Relaxed structures from a DFT study of Si on C's site near the interface of SiO2 on 4H-SiC(11-20)

They can include metastable forms and reference structures, such as a clean host or a free molecule. Learned potentials proposed many of the starting structures, and made any amorphous part.

A periodic cell (C79H4O57Si107), relaxed in r2SCAN:
247
Lattice="10.6618 0 0 0 10.0772 0 0.455 0.5969 26.1351" pbc="T T T"
C 8.104 2.118 0.493
Si 2.806 0.16 0.583
C 2.826 2.084 0.563
C 4.557 7.082 0.641
Si 6.347 7.628 0.638
C 6.42 9.524 0.58
Si 8.12 0.215 0.676
Si 1.023 2.644 0.739
Si 6.332 2.729 0.744
C 0.937 4.539 0.748
Si 4.575 5.193 0.696
C 10.053 7.229 0.712
C 1.083 9.519 0.677
C 6.34 4.6 0.792
Si 9.924 5.359 0.758
Si 1.179 7.676 0.853
Si 0.131 0.175 2.133
Si 5.442 0.155 2.123
Si 9.023 2.735 2.107
C 5.462 2.044 2.234
C 0.122 2.059 2.225
Si 3.699 2.675 2.164
C 3.687 4.559 2.217
C 9.031 4.627 2.244
C 7.274 7.112 2.198
Si 3.72 7.721 2.228
Si 9.05 7.778 2.207
C 3.672 9.625 2.16
C 9.017 9.665 2.189
Si 1.915 5.174 2.257
Si 7.253 5.229 2.285
C 1.983 7.043 2.341
Si 2.808 0.179 3.718
Si 8.101 0.197 3.705
C 2.799 2.07 3.727
C 8.132 2.091 3.689
Si 6.38 7.736 3.739
C 1.03 9.614 3.655
C 6.357 9.617 3.669
Si 1.014 2.699 3.753
Si 6.355 2.69 3.758
C 1.019 4.566 3.781
C 6.351 4.58 3.792
Si 4.582 5.209 3.758
Si 9.91 5.217 3.787
C 4.613 7.105 3.753
C 9.914 7.121 3.766
Si 1.036 7.719 3.799
Si 10.681 0.249 5.078
Si 5.509 0.167 5.244
C 3.757 9.616 5.238
C 8.948 9.631 5.246
C 0.112 2.115 5.274
C 5.486 2.061 5.299
Si 3.713 2.701 5.273
Si 9.003 2.711 5.266
C 3.708 4.575 5.299
C 9.005 4.583 5.309
Si 1.928 5.163 5.304
Si 7.234 5.218 5.323
C 1.942 7.037 5.3
C 7.243 7.112 5.296
Si 3.707 7.721 5.295
Si 9.018 7.733 5.301
Si 3.046 0.248 6.83
Si 8.133 0.184 6.838
C 2.851 2.12 6.831
C 8.141 2.078 6.835
C 4.583 7.106 6.841
Si 6.36 7.736 6.841
Si 1.019 9.602 6.845
C 6.36 9.623 6.829
Si 1.022 2.661 6.862
Si 6.359 2.689 6.853
C 1.025 4.563 6.869
C 6.355 4.581 6.863
Si 4.58 5.208 6.852
Si 9.88 5.17 6.859
C 9.866 7.045 6.852
Si 1.03 7.455 6.872
C 5.48 2.064 8.405
Si 3.708 2.702 8.391
Si 8.997 2.709 8.408
C 3.71 4.575 8.404
C 9.006 4.581 8.409
Si 1.93 5.165 8.436
Si 7.236 5.218 8.404
C 1.94 7.04 8.447
C 7.239 7.111 8.389
Si 3.702 7.722 8.386
Si 9.018 7.728 8.399
C 3.751 9.616 8.423
C 8.95 9.623 8.429
Si 5.504 10.245 8.412
C 10.77 2.125 8.456
Si 10.677 0.255 8.61
C 2.79 2.068 9.914
Si 4.586 5.212 9.947
Si 9.914 5.212 9.938
C 4.591 7.103 9.921
C 9.919 7.109 9.935
Si 6.364 7.731 9.935
Si 2.797 10.253 9.94
C 8.117 2.067 9.951
Si 1.013 2.708 9.991
Si 6.346 2.694 9.959
C 1.029 4.579 9.977
C 6.36 4.583 9.95
Si 1.03 7.727 9.955
C 1.014 9.626 10.03
C 6.345 9.618 9.967
Si 8.096 10.248 9.969
C 5.443 2.072 11.504
Si 3.667 2.685 11.456
Si 9.004 2.695 11.489
C 3.696 4.567 11.481
C 9.035 4.584 11.476
Si 1.93 5.219 11.507
Si 7.258 5.212 11.484
C 1.926 7.111 11.49
C 7.28 7.108 11.463
Si 3.701 7.72 11.451
Si 9.05 7.74 11.483
C 3.672 9.61 11.486
C 9.009 9.627 11.495
Si 5.435 10.256 11.49
C 10.774 2.082 11.551
Si 10.787 10.259 11.555
C 2.735 2.039 12.939
C 4.647 7.042 12.923
C 8.083 2.052 13.021
C 6.378 4.575 13.04
Si 4.596 5.164 13.026
Si 9.95 5.236 12.995
C 9.952 7.118 13.029
Si 1.072 7.748 13.046
Si 6.382 7.743 12.976
C 6.303 9.635 13.021
Si 2.763 10.236 13.026
Si 8.082 10.231 13.026
Si 1.018 2.731 13.099
Si 6.329 2.693 13.063
C 1.081 4.627 13.079
C 0.999 9.623 13.081
Si 3.855 7.683 14.424
Si 3.567 2.598 14.465
Si 8.972 2.736 14.469
C 9.036 4.615 14.503
Si 7.286 5.304 14.519
C 7.26 7.163 14.521
C 3.721 9.525 14.514
C 8.985 9.562 14.509
C 5.355 2.043 14.594
C 10.718 2.041 14.625
C 3.723 4.502 14.612
Si 1.99 5.33 14.63
C 2.073 7.208 14.562
Si 9.019 7.706 14.556
Si 5.447 10.224 14.614
Si 10.696 10.221 14.573
H 8.486 9.931 15.413
H 2.864 2.085 15.656
O 4.756 7.261 15.759
O 3.052 9.482 15.836
O 5.464 2.699 15.908
O 6.434 5.009 15.882
O 0.958 5.056 15.857
Si 10.012 5.316 15.945
O 9.699 6.927 15.88
O 0.552 9.467 15.928
O 6.198 9.465 15.869
O 8.438 2.347 15.989
O 0.328 2.439 16.033
Si 4.984 4.292 16.012
Si 6.293 7.816 15.993
Si 1.779 8.406 15.992
Si 9.667 2.81 16.973
O 9.59 4.43 17.25
O 4.347 4.63 17.444
O 6.942 7.471 17.442
O 1.662 7.583 17.365
O 9.655 2.055 18.365
Si 7.169 8.118 18.923
Si 4.552 4.267 18.997
Si 1.735 7.775 18.963
O 8.612 8.87 18.968
O 5.861 9.054 19.148
O 3.317 8.008 19.227
O 4.008 2.791 19.27
O 6.123 4.306 19.354
O 0.641 8.909 19.36
O 3.695 10.411 19.612
O 1.397 6.456 19.848
Si 9.302 2.092 19.937
O 3.746 5.292 19.924
Si 4.409 9.011 19.854
Si 9.839 9.194 20
O 7.201 7.075 20.149
Si 3.295 1.731 20.229
O 1.706 1.996 20.229
O 7.75 2.421 20.184
O 9.692 0.642 20.484
O 10.157 3.193 20.748
Si 6.869 3.682 20.651
Si 2.461 5.689 20.811
Si 0.988 2.966 21.305
O 7.745 4.849 21.325
O 1.735 4.39 21.419
O 9.72 8.363 21.371
O 4.604 8.638 21.413
Si 7.173 6.331 21.585
O 5.785 3.256 21.747
O 3.71 1.771 21.788
O 3.014 6.608 22.031
O 5.651 6.332 22.148
Si 4.415 7.353 22.378
Si 4.993 2.199 22.653
O 8.097 6.985 22.738
O 1.018 2.274 22.779
Si 8.983 8.333 22.8
O 5.907 0.919 22.95
O 7.999 9.573 23.101
Si 7.198 0.659 23.888
O 8.08 2.026 23.898
O 4.437 7.88 23.9
O 10.129 8.255 23.944
O 4.533 2.881 24.03
O 10.047 3.769 24.023
Si 0.862 3.124 24.144
O 2.227 4.015 24.32
O 7.595 4.561 24.411
Si 8.647 3.302 24.718
Si 3.642 3.666 25.105
O 6.482 10.465 25.345
O 7.454 7.42 25.444
Si 3.975 8.349 25.361
Si 10.31 8.975 25.369
O 0.989 9.937 25.447
O 4.324 5.095 25.509
Si 7.771 5.795 25.48
O 3.887 9.989 25.451
O 9.165 10.119 25.495
O 0.761 2.448 25.616
H 6.015 2.882 25.718
O 9.381 5.65 25.657
O 2.486 7.736 25.679
H 1.916 5.535 26.012

A periodic cell (C79H4O57Si107, charge +1, net moment 1 μB), relaxed in r2SCAN:
247
Lattice="10.6618 0 0 0 10.0772 0 0.455 0.5969 26.1351" pbc="T T T"
C 8.109 2.119 0.492
Si 2.813 0.163 0.573
C 2.831 2.085 0.558
C 4.561 7.083 0.639
Si 6.351 7.629 0.632
C 6.427 9.525 0.576
Si 8.124 0.219 0.67
Si 1.029 2.646 0.727
Si 6.338 2.732 0.734
C 0.941 4.541 0.745
Si 4.581 5.194 0.688
C 10.059 7.231 0.711
C 1.09 9.519 0.672
C 6.345 4.602 0.787
Si 9.928 5.361 0.751
Si 1.184 7.676 0.847
Si 0.133 0.179 2.118
Si 5.452 0.158 2.115
Si 9.027 2.738 2.097
C 5.468 2.046 2.231
C 0.127 2.061 2.221
Si 3.705 2.678 2.15
C 3.691 4.56 2.213
C 9.035 4.628 2.242
Si 1.92 5.176 2.248
C 7.278 7.114 2.197
Si 3.726 7.719 2.22
Si 9.053 7.778 2.2
C 3.683 9.624 2.156
C 9.021 9.666 2.191
Si 7.256 5.23 2.277
C 1.989 7.045 2.339
C 1.038 9.614 3.648
Si 2.813 0.183 3.697
Si 8.113 0.204 3.702
C 2.801 2.071 3.718
C 8.137 2.093 3.691
Si 1.019 2.707 3.74
Si 6.386 7.732 3.737
C 6.363 9.616 3.679
Si 6.357 2.692 3.751
C 1.022 4.569 3.777
C 6.355 4.58 3.791
Si 4.585 5.206 3.751
Si 9.912 5.218 3.781
C 4.617 7.104 3.753
C 9.918 7.122 3.765
Si 1.04 7.714 3.791
Si 10.706 0.272 5.045
Si 5.516 0.172 5.244
C 3.736 9.609 5.239
C 0.118 2.12 5.27
C 5.483 2.06 5.298
Si 3.71 2.703 5.256
Si 9 2.716 5.265
C 3.708 4.572 5.298
C 9.009 4.586 5.309
Si 1.929 5.16 5.297
Si 7.236 5.217 5.321
C 1.946 7.034 5.298
C 7.249 7.114 5.298
Si 3.712 7.707 5.292
Si 9.026 7.728 5.298
C 8.976 9.629 5.264
Si 8.138 0.19 6.842
Si 3.078 0.268 6.813
C 2.842 2.106 6.827
C 8.14 2.08 6.836
C 4.584 7.102 6.84
Si 6.364 7.731 6.841
C 6.358 9.622 6.827
Si 1.009 2.672 6.866
Si 6.356 2.693 6.851
C 1.026 4.565 6.869
C 6.355 4.581 6.862
Si 4.581 5.203 6.852
Si 9.879 5.17 6.861
C 9.872 7.052 6.854
Si 1.046 7.433 6.873
Si 0.99 9.587 6.857
C 5.473 2.062 8.402
Si 3.7 2.701 8.405
Si 8.991 2.714 8.412
C 3.705 4.57 8.402
C 9.005 4.585 8.41
Si 1.926 5.16 8.445
Si 7.234 5.217 8.406
C 7.24 7.112 8.389
Si 3.7 7.706 8.387
Si 9.019 7.726 8.406
C 3.709 9.608 8.408
C 8.956 9.623 8.426
Si 5.501 10.251 8.403
C 10.768 2.131 8.459
C 1.939 7.035 8.452
Si 10.68 0.271 8.636
C 2.784 2.069 9.919
C 6.356 4.582 9.95
Si 9.909 5.213 9.946
C 4.587 7.101 9.92
C 9.915 7.11 9.939
Si 6.36 7.726 9.938
C 8.112 2.068 9.95
Si 1.008 2.713 10.004
Si 6.34 2.695 9.966
C 1.025 4.581 9.981
Si 4.583 5.208 9.953
Si 1.026 7.724 9.966
C 1.008 9.625 10.04
C 6.329 9.615 9.958
Si 2.786 10.257 9.955
Si 8.09 10.253 9.973
C 5.438 2.072 11.504
Si 3.663 2.687 11.466
Si 8.997 2.697 11.498
C 3.691 4.568 11.483
C 9.03 4.585 11.478
Si 1.926 5.22 11.516
Si 7.252 5.212 11.49
C 1.922 7.111 11.493
C 7.274 7.109 11.463
Si 3.697 7.718 11.458
Si 9.044 7.739 11.491
C 3.668 9.609 11.485
C 8.998 9.627 11.495
Si 5.428 10.258 11.497
C 10.768 2.083 11.553
Si 10.778 10.261 11.569
C 2.73 2.04 12.942
C 4.642 7.042 12.925
C 8.078 2.053 13.024
C 6.373 4.576 13.041
Si 4.592 5.165 13.035
Si 9.945 5.237 13.003
C 9.947 7.12 13.031
Si 6.377 7.743 12.982
C 6.296 9.635 13.021
Si 2.757 10.238 13.033
Si 8.074 10.233 13.034
Si 1.013 2.732 13.108
Si 6.325 2.694 13.071
C 1.076 4.628 13.082
Si 1.067 7.748 13.055
C 0.993 9.623 13.085
Si 3.849 7.683 14.431
Si 3.562 2.599 14.472
Si 8.968 2.737 14.477
C 9.031 4.616 14.506
Si 7.282 5.304 14.524
C 7.255 7.163 14.523
C 3.714 9.525 14.517
C 8.979 9.563 14.513
C 5.35 2.043 14.597
C 10.714 2.042 14.63
C 3.719 4.502 14.615
Si 1.986 5.331 14.638
C 2.068 7.209 14.565
Si 9.012 7.706 14.564
Si 5.441 10.224 14.621
Si 10.689 10.222 14.582
H 8.479 9.931 15.417
H 2.855 2.083 15.659
O 4.752 7.26 15.76
O 3.045 9.483 15.836
O 5.456 2.697 15.91
O 6.429 5.006 15.883
O 0.952 5.054 15.86
O 9.695 6.926 15.882
O 0.546 9.464 15.932
O 6.194 9.463 15.869
O 8.433 2.345 15.991
O 0.323 2.441 16.034
Si 4.979 4.292 16.021
Si 10.007 5.315 15.954
Si 6.289 7.815 16.002
Si 1.774 8.405 16.002
Si 9.662 2.806 16.981
O 9.582 4.427 17.253
O 4.34 4.632 17.448
O 6.944 7.466 17.443
O 1.658 7.576 17.369
O 9.656 2.047 18.367
Si 7.17 8.116 18.926
Si 4.549 4.266 19.002
Si 1.735 7.772 18.969
O 8.614 8.866 18.964
O 5.861 9.051 19.143
O 3.318 8.005 19.222
O 4.006 2.788 19.268
O 6.122 4.306 19.352
O 0.642 8.908 19.36
O 3.696 10.407 19.613
Si 9.3 2.086 19.94
O 3.745 5.29 19.93
O 1.397 6.455 19.856
Si 4.41 9.007 19.852
Si 9.84 9.19 19.998
Si 3.294 1.728 20.226
O 1.704 1.992 20.225
O 7.747 2.416 20.18
O 7.203 7.077 20.155
O 9.689 0.636 20.489
Si 6.871 3.68 20.646
O 10.155 3.187 20.75
Si 2.459 5.685 20.817
Si 0.987 2.961 21.3
O 7.749 4.845 21.323
O 1.734 4.385 21.424
O 9.718 8.355 21.368
O 4.608 8.63 21.41
Si 7.177 6.325 21.586
O 5.788 3.254 21.746
O 3.708 1.772 21.787
O 3.016 6.601 22.039
O 5.655 6.323 22.152
Si 4.419 7.346 22.373
Si 4.993 2.197 22.644
O 8.099 6.976 22.745
O 1.018 2.268 22.777
Si 8.984 8.325 22.796
O 5.905 0.915 22.949
O 8.002 9.565 23.109
Si 7.197 0.655 23.88
O 8.084 2.019 23.899
O 4.446 7.876 23.898
O 10.132 8.251 23.942
O 4.539 2.877 24.028
O 10.051 3.772 24.024
Si 0.865 3.12 24.136
O 2.227 4.015 24.323
O 7.596 4.557 24.41
Si 8.65 3.3 24.706
Si 3.646 3.667 25.092
O 6.486 10.468 25.346
O 7.459 7.422 25.444
Si 3.98 8.347 25.351
Si 10.317 8.974 25.36
O 1 9.933 25.445
O 3.893 9.988 25.449
O 4.326 5.095 25.507
Si 7.776 5.798 25.469
O 9.179 10.121 25.499
O 0.764 2.445 25.613
H 6.018 2.879 25.714
O 9.385 5.654 25.654
O 2.494 7.734 25.679
H 1.918 5.536 26.006

A periodic cell (C79H4O57Si107, charge +1, net moment 1 μB), relaxed in HSE06:
247
Lattice="10.6618 0 0 0 10.0772 0 0.455 0.5969 26.1351" pbc="T T T"
C 8.107 2.116 0.517
Si 2.805 0.154 0.589
C 2.831 2.077 0.572
C 6.421 9.521 0.587
Si 8.119 0.213 0.692
Si 1.03 2.643 0.74
Si 4.579 5.189 0.71
C 4.558 7.076 0.651
C 10.057 7.226 0.728
Si 6.348 7.622 0.65
C 1.079 9.515 0.678
Si 6.336 2.729 0.755
C 0.941 4.538 0.764
C 6.342 4.598 0.815
Si 9.928 5.358 0.775
Si 1.182 7.674 0.865
Si 0.13 0.173 2.128
Si 5.449 0.151 2.125
Si 9.024 2.732 2.114
C 5.464 2.038 2.246
C 0.123 2.056 2.232
Si 3.702 2.67 2.162
C 3.689 4.553 2.231
C 7.279 7.109 2.212
Si 3.725 7.714 2.231
Si 9.053 7.775 2.215
C 3.678 9.618 2.169
C 9.018 9.662 2.208
C 9.034 4.623 2.261
Si 1.92 5.171 2.263
Si 7.257 5.226 2.298
C 1.989 7.039 2.354
Si 2.807 0.179 3.705
Si 8.108 0.2 3.714
C 2.796 2.066 3.727
C 8.133 2.09 3.702
Si 1.015 2.703 3.748
Si 6.386 7.727 3.747
C 1.036 9.611 3.653
C 6.357 9.611 3.687
Si 6.354 2.687 3.762
C 1.021 4.565 3.788
C 6.354 4.575 3.806
Si 4.585 5.2 3.762
Si 9.913 5.216 3.794
C 4.62 7.098 3.761
C 9.92 7.118 3.774
Si 1.039 7.712 3.801
Si 10.7 0.274 5.047
Si 5.514 0.167 5.249
C 3.729 9.602 5.247
C 0.113 2.121 5.275
C 5.478 2.054 5.306
Si 3.707 2.695 5.259
Si 8.998 2.715 5.27
C 3.707 4.564 5.306
C 9.008 4.586 5.318
Si 1.931 5.153 5.303
Si 7.237 5.215 5.329
C 1.951 7.028 5.302
C 7.253 7.111 5.304
Si 3.714 7.699 5.296
Si 9.028 7.728 5.303
C 8.972 9.628 5.266
Si 8.138 0.189 6.842
Si 3.098 0.263 6.821
C 2.833 2.093 6.829
C 8.138 2.078 6.837
C 4.588 7.097 6.842
Si 6.366 7.727 6.843
C 6.358 9.619 6.828
Si 1.004 2.667 6.865
Si 6.355 2.689 6.854
C 1.028 4.563 6.872
C 6.356 4.577 6.866
Si 4.583 5.198 6.854
Si 9.884 5.169 6.863
C 9.882 7.057 6.855
Si 1.062 7.419 6.877
Si 0.977 9.58 6.853
C 5.471 2.058 8.4
Si 3.7 2.695 8.404
Si 8.99 2.713 8.409
C 3.707 4.564 8.4
C 9.007 4.585 8.408
Si 1.931 5.154 8.445
Si 7.237 5.216 8.405
C 7.246 7.11 8.387
Si 3.705 7.699 8.386
Si 9.024 7.724 8.404
C 3.709 9.603 8.407
C 8.961 9.622 8.42
Si 5.504 10.247 8.402
C 10.767 2.132 8.458
C 1.947 7.029 8.453
Si 10.681 0.276 8.64
C 2.783 2.066 9.913
C 8.112 2.067 9.944
C 6.359 4.58 9.944
Si 4.587 5.205 9.947
Si 9.913 5.212 9.94
C 4.593 7.098 9.914
C 9.921 7.108 9.932
Si 6.366 7.724 9.933
Si 1.009 2.712 10
Si 6.341 2.693 9.959
C 1.027 4.579 9.977
Si 1.03 7.722 9.96
C 1.012 9.624 10.033
C 6.334 9.613 9.951
Si 2.786 10.255 9.951
Si 8.092 10.251 9.966
Si 3.702 7.716 11.448
C 5.439 2.071 11.493
C 10.768 2.081 11.544
Si 3.664 2.685 11.456
Si 8.998 2.695 11.488
C 3.694 4.567 11.474
C 9.033 4.583 11.468
Si 1.93 5.219 11.507
Si 7.256 5.21 11.481
C 1.928 7.11 11.484
C 7.28 7.107 11.454
Si 9.049 7.738 11.48
C 3.671 9.607 11.475
C 9.003 9.626 11.483
Si 5.43 10.257 11.485
Si 10.78 10.26 11.559
C 2.729 2.038 12.926
C 4.648 7.041 12.911
C 8.079 2.052 13.011
C 6.376 4.574 13.028
Si 4.596 5.163 13.022
Si 9.949 5.236 12.988
C 9.953 7.119 13.016
Si 1.072 7.748 13.043
Si 6.381 7.744 12.969
C 6.299 9.635 13.005
Si 2.76 10.237 13.018
Si 8.076 10.232 13.018
Si 1.013 2.73 13.095
Si 6.326 2.692 13.056
C 1.079 4.627 13.069
C 0.997 9.623 13.07
Si 3.856 7.688 14.413
Si 3.566 2.601 14.451
Si 8.973 2.739 14.46
C 9.034 4.617 14.488
Si 7.284 5.307 14.508
C 7.259 7.166 14.509
Si 9.017 7.706 14.543
C 3.711 9.53 14.505
C 8.982 9.563 14.493
C 5.353 2.047 14.579
C 10.719 2.046 14.619
C 3.722 4.503 14.598
Si 1.992 5.333 14.62
C 2.075 7.211 14.55
Si 5.439 10.227 14.599
Si 10.691 10.224 14.562
H 8.481 9.93 15.397
H 2.867 2.088 15.644
O 4.758 7.272 15.741
O 0.956 5.064 15.838
O 3.046 9.489 15.804
O 6.199 9.47 15.842
O 5.466 2.698 15.872
O 6.427 5.012 15.862
Si 10.013 5.32 15.928
O 9.698 6.927 15.858
O 0.55 9.466 15.906
O 8.448 2.35 15.976
O 0.327 2.451 16
Si 4.985 4.287 16
Si 6.291 7.826 15.983
Si 1.779 8.413 15.983
Si 9.676 2.819 16.958
O 9.593 4.437 17.228
O 4.348 4.611 17.429
O 6.937 7.492 17.43
O 1.667 7.604 17.36
O 9.68 2.075 18.349
Si 7.155 8.127 18.919
Si 4.54 4.275 18.991
Si 1.718 7.792 18.961
O 8.594 8.88 18.972
O 5.841 9.047 19.146
O 3.292 8.034 19.238
O 4.001 2.804 19.278
O 0.614 8.915 19.345
O 6.103 4.326 19.362
O 3.703 10.43 19.62
O 1.381 6.474 19.843
Si 9.309 2.114 19.917
O 3.72 5.31 19.89
Si 4.396 9.023 19.861
Si 9.822 9.21 19.995
O 7.759 2.459 20.143
O 7.195 7.081 20.139
Si 3.299 1.744 20.24
O 1.712 2.004 20.247
O 9.677 0.661 20.462
Si 6.871 3.7 20.641
O 10.163 3.202 20.741
Si 2.45 5.705 20.795
Si 0.988 2.984 21.305
O 7.736 4.868 21.322
O 1.732 4.408 21.413
O 9.716 8.402 21.38
O 4.59 8.652 21.419
Si 7.168 6.349 21.577
O 3.723 1.787 21.796
O 5.813 3.246 21.75
O 3.013 6.612 22.018
O 5.65 6.355 22.146
Si 4.406 7.363 22.373
Si 5.004 2.21 22.657
O 8.093 7.006 22.727
O 1.018 2.303 22.784
Si 8.981 8.347 22.804
O 5.908 0.931 22.985
O 8 9.58 23.136
Si 7.199 0.665 23.911
O 8.088 2.022 23.939
O 4.417 7.873 23.904
O 4.54 2.899 24.033
O 10.123 8.258 23.955
O 10.049 3.774 24.057
Si 0.865 3.132 24.154
O 2.226 4.021 24.351
O 7.598 4.555 24.445
Si 8.653 3.302 24.743
Si 3.647 3.667 25.11
Si 3.97 8.341 25.364
Si 10.312 8.971 25.378
O 6.492 10.47 25.375
O 4.326 5.089 25.535
Si 7.776 5.79 25.504
O 7.456 7.408 25.469
O 0.993 9.927 25.471
O 3.888 9.977 25.47
O 9.174 10.114 25.526
O 0.77 2.445 25.625
H 6.014 2.885 25.731
O 9.382 5.644 25.685
O 2.487 7.73 25.7
H 1.915 5.534 26.025

A periodic cell (C79H4O57Si107), relaxed in HSE06:
247
Lattice="10.6618 0 0 0 10.0772 0 0.455 0.5969 26.1351" pbc="T T T"
C 8.104 2.114 0.518
Si 2.8 0.152 0.599
C 2.828 2.076 0.577
C 6.416 9.52 0.59
Si 8.117 0.209 0.699
Si 4.575 5.188 0.719
C 4.554 7.075 0.653
C 10.053 7.224 0.729
Si 6.345 7.62 0.656
C 1.075 9.514 0.684
Si 1.027 2.641 0.753
Si 6.331 2.726 0.764
C 0.938 4.535 0.768
C 6.339 4.595 0.819
Si 9.925 5.355 0.783
Si 1.178 7.673 0.873
Si 5.442 0.147 2.134
Si 0.131 0.168 2.144
Si 9.023 2.728 2.124
C 5.46 2.036 2.248
C 0.121 2.052 2.237
Si 3.698 2.667 2.176
C 3.686 4.551 2.234
C 7.276 7.106 2.212
Si 3.72 7.715 2.239
Si 9.05 7.773 2.222
C 3.67 9.619 2.171
C 9.018 9.659 2.205
C 9.031 4.62 2.264
Si 1.916 5.168 2.273
Si 7.254 5.224 2.305
C 1.985 7.036 2.356
Si 2.807 0.173 3.728
Si 8.099 0.192 3.716
C 2.797 2.064 3.736
C 8.131 2.085 3.7
C 1.03 9.608 3.663
C 6.356 9.611 3.678
Si 1.013 2.693 3.762
Si 6.354 2.685 3.769
C 1.018 4.559 3.793
C 6.351 4.574 3.806
Si 4.582 5.204 3.77
Si 9.912 5.212 3.801
C 4.615 7.099 3.762
C 9.916 7.115 3.776
Si 1.037 7.714 3.81
Si 6.38 7.731 3.75
Si 10.678 0.245 5.08
Si 5.509 0.162 5.248
C 3.757 9.611 5.243
C 0.11 2.11 5.281
C 5.484 2.055 5.306
Si 3.712 2.696 5.278
Si 9.002 2.706 5.272
C 3.708 4.57 5.306
C 9.004 4.578 5.318
Si 1.929 5.157 5.311
Si 7.235 5.213 5.332
C 1.945 7.031 5.307
C 7.246 7.107 5.303
Si 3.708 7.716 5.301
Si 9.019 7.728 5.308
C 8.947 9.626 5.252
Si 3.047 0.246 6.831
Si 8.132 0.18 6.84
C 2.849 2.115 6.833
C 8.139 2.073 6.838
C 4.586 7.101 6.842
Si 6.361 7.731 6.843
Si 1.02 9.596 6.846
C 6.36 9.619 6.83
Si 1.021 2.655 6.864
Si 6.358 2.685 6.855
C 1.025 4.559 6.873
C 6.355 4.576 6.867
Si 4.582 5.204 6.855
Si 9.881 5.165 6.863
C 9.868 7.039 6.854
Si 1.031 7.446 6.875
C 5.478 2.06 8.403
Si 3.708 2.698 8.389
Si 8.996 2.705 8.406
C 3.71 4.571 8.403
C 9.005 4.577 8.409
Si 1.932 5.161 8.436
Si 7.237 5.215 8.403
C 1.943 7.035 8.446
C 7.242 7.108 8.388
Si 3.703 7.718 8.383
Si 9.019 7.724 8.397
C 3.751 9.613 8.42
C 8.95 9.619 8.426
Si 5.504 10.242 8.409
C 10.768 2.122 8.454
Si 10.674 0.253 8.608
C 2.788 2.065 9.907
C 8.115 2.063 9.945
C 6.361 4.58 9.946
Si 4.588 5.21 9.941
Si 9.916 5.209 9.933
C 4.594 7.1 9.914
C 9.921 7.105 9.93
Si 1.032 7.725 9.949
Si 6.366 7.728 9.93
Si 2.796 10.251 9.932
Si 1.012 2.704 9.987
Si 6.345 2.691 9.953
C 1.029 4.576 9.973
C 1.014 9.623 10.024
C 6.345 9.614 9.961
Si 8.095 10.245 9.962
Si 3.666 2.683 11.445
Si 3.703 7.718 11.441
C 5.441 2.07 11.493
C 10.772 2.079 11.542
Si 9.002 2.692 11.48
C 3.696 4.566 11.472
C 9.036 4.581 11.467
Si 1.932 5.217 11.498
Si 7.259 5.21 11.475
C 1.929 7.109 11.481
C 7.283 7.105 11.453
Si 9.053 7.738 11.473
C 3.672 9.608 11.475
C 9.01 9.624 11.483
Si 5.433 10.254 11.478
Si 10.787 10.257 11.545
C 2.732 2.038 12.924
C 4.651 7.04 12.909
C 8.082 2.05 13.009
Si 6.328 2.69 13.048
C 6.379 4.573 13.027
Si 4.598 5.163 13.014
Si 9.952 5.235 12.98
C 9.956 7.117 13.014
Si 1.075 7.748 13.033
Si 6.384 7.743 12.962
C 6.303 9.634 13.005
Si 2.764 10.235 13.011
Si 8.082 10.229 13.01
Si 1.016 2.728 13.086
C 1.082 4.626 13.066
C 1.001 9.622 13.066
Si 3.569 2.6 14.443
Si 3.859 7.688 14.406
Si 8.976 2.737 14.453
C 9.036 4.616 14.486
Si 7.286 5.306 14.502
C 2.078 7.211 14.547
C 7.262 7.165 14.507
Si 9.021 7.705 14.536
C 3.715 9.529 14.502
C 8.986 9.562 14.491
C 5.355 2.046 14.575
C 10.721 2.044 14.615
C 3.724 4.503 14.594
Si 1.993 5.332 14.611
Si 5.443 10.226 14.592
Si 10.695 10.222 14.553
H 8.485 9.929 15.394
H 2.875 2.092 15.642
O 4.759 7.272 15.74
O 0.96 5.065 15.835
O 3.05 9.487 15.804
O 6.199 9.471 15.842
O 5.472 2.699 15.869
O 6.43 5.014 15.861
Si 10.016 5.321 15.92
O 9.699 6.927 15.857
O 0.553 9.467 15.904
O 0.33 2.449 16
O 8.451 2.352 15.975
Si 4.989 4.286 15.99
Si 6.293 7.826 15.975
Si 1.781 8.413 15.974
Si 9.68 2.822 16.951
O 9.599 4.439 17.225
O 4.355 4.609 17.425
O 6.936 7.495 17.429
O 1.668 7.609 17.357
O 9.677 2.082 18.347
Si 7.155 8.126 18.915
Si 4.541 4.279 18.985
Si 1.717 7.797 18.955
O 8.592 8.883 18.975
O 3.288 8.045 19.241
O 5.843 9.047 19.152
O 3.989 2.815 19.283
O 0.612 8.918 19.345
O 6.103 4.322 19.365
O 3.714 10.439 19.62
O 1.383 6.478 19.839
Si 9.31 2.12 19.914
O 3.725 5.322 19.88
Si 4.396 9.027 19.864
Si 9.822 9.214 19.997
O 7.196 7.077 20.133
Si 3.3 1.749 20.246
O 7.762 2.462 20.15
O 1.711 1.996 20.255
O 9.678 0.666 20.458
Si 6.869 3.701 20.647
O 10.167 3.206 20.738
Si 2.454 5.71 20.788
Si 0.99 2.984 21.308
O 7.733 4.871 21.324
O 1.741 4.407 21.399
O 9.72 8.409 21.383
O 4.586 8.658 21.422
Si 7.168 6.354 21.576
O 3.726 1.788 21.8
O 5.809 3.249 21.754
O 3.014 6.615 22.012
O 5.649 6.364 22.143
Si 4.404 7.369 22.379
Si 5.005 2.212 22.668
O 8.095 7.013 22.719
O 1.017 2.31 22.787
Si 8.982 8.355 22.808
O 5.912 0.935 22.985
O 7.998 9.588 23.127
Si 7.202 0.669 23.919
O 8.087 2.028 23.936
O 4.41 7.876 23.907
O 4.536 2.902 24.037
O 10.121 8.264 23.957
O 10.046 3.772 24.056
Si 0.864 3.136 24.163
O 2.228 4.022 24.348
O 7.598 4.557 24.446
Si 8.651 3.304 24.754
Si 3.643 3.667 25.123
Si 3.966 8.342 25.374
Si 10.306 8.972 25.387
O 6.49 10.468 25.373
O 4.325 5.089 25.536
Si 7.773 5.787 25.514
O 7.451 7.406 25.469
O 0.983 9.932 25.475
O 3.883 9.979 25.471
O 9.162 10.112 25.52
O 0.769 2.448 25.628
H 6.015 2.886 25.733
O 9.38 5.641 25.688
O 2.481 7.733 25.699
H 1.914 5.532 26.031
